Relaxed surfaces of Zr9In4C6 (R-3m)

Miller indices refer to the conventional cell with roughly a = 3.4 Å, c = 97.4 Å. A slab's termination, or an adsorbate's site, needn't be the most stable one. Unless it was free, the lattice is the bulk crystal's, which may come from another functional.

A (0001) slab (6 C, 4 In and 9 Zr atoms), relaxed in RPBE:
19
Lattice="3.3783 0 0 -1.6892 2.9257 0 0 0 45.9624" pbc="T T F"
In 0 0 7.429
Zr 0 1.95 9.997
C 1.689 0.975 11.148
Zr 0 0 12.623
C 0 1.95 13.938
Zr 1.689 0.975 15.237
C 0 0 16.733
Zr 0 1.95 17.866
In 1.689 0.975 20.458
Zr 0 1.95 22.981
In 0 0 25.505
Zr 0 1.95 28.096
C 1.689 0.975 29.229
Zr 0 0 30.726
C 0 1.95 32.025
Zr 1.689 0.975 33.339
C 0 0 34.814
Zr 0 1.95 35.965
In 1.689 0.975 38.533

A (0001) slab with CO added as an adsorbate (25 C, 16 In, 1 O and 36 Zr atoms), relaxed in RPBE with the first 40 atoms held:
78
Lattice="6.7566 0 0 -3.3783 5.8514 0 0 0 45.9624" pbc="T T F"
In 0 0 6.179
In 3.378 0 6.179
In -1.689 2.926 6.179
In 1.689 2.926 6.179
Zr 0 1.95 8.747
Zr 3.378 1.95 8.747
Zr -1.689 4.876 8.747
Zr 1.689 4.876 8.747
C 1.689 0.975 9.898
C 5.067 0.975 9.898
C 0 3.901 9.898
C 3.378 3.901 9.898
Zr 0 0 11.373
Zr 3.378 0 11.373
Zr -1.689 2.926 11.373
Zr 1.689 2.926 11.373
C 0 1.95 12.688
C 3.378 1.95 12.688
C -1.689 4.876 12.688
C 1.689 4.876 12.688
Zr 1.689 0.975 13.987
Zr 5.067 0.975 13.987
Zr 0 3.901 13.987
Zr 3.378 3.901 13.987
C 0 0 15.483
C 3.378 0 15.483
C -1.689 2.926 15.483
C 1.689 2.926 15.483
Zr 0 1.95 16.616
Zr 3.378 1.95 16.616
Zr -1.689 4.876 16.616
Zr 1.689 4.876 16.616
In 1.689 0.975 19.208
In 5.067 0.975 19.208
In 0 3.901 19.208
In 3.378 3.901 19.208
Zr 0 1.95 21.731
Zr 3.378 1.95 21.731
Zr -1.689 4.876 21.731
Zr 1.689 4.876 21.731
In 0 0 24.25
In 3.378 0 24.25
In 1.689 2.925 24.25
In -1.689 2.925 24.251
Zr 0 1.95 26.834
Zr 3.379 1.95 26.834
Zr -1.689 4.876 26.834
Zr 1.689 4.876 26.834
C 1.689 0.975 27.974
C 5.068 0.975 27.972
C 0 3.901 27.972
C 3.378 3.901 27.972
Zr 0.001 0 29.468
Zr 3.378 0 29.467
Zr -1.689 2.926 29.467
Zr 1.689 2.925 29.468
C 0 1.951 30.769
C 3.379 1.951 30.769
C -1.689 4.876 30.769
C 1.689 4.876 30.765
Zr 1.689 0.975 32.086
Zr 5.068 0.974 32.085
Zr 0.001 3.901 32.085
Zr 3.378 3.901 32.085
C 3.379 0 33.559
C 6.756 0 33.559
C -1.689 2.926 33.563
C 1.689 2.926 33.558
Zr -0.001 1.951 34.716
Zr 3.381 1.952 34.715
Zr -1.689 4.874 34.716
Zr 1.689 4.876 34.706
In 1.693 0.978 37.208
In 5.069 0.995 37.272
In -0.022 3.888 37.273
In 3.398 3.892 37.273
C 1.697 0.987 39.752
O 1.712 1.006 40.898
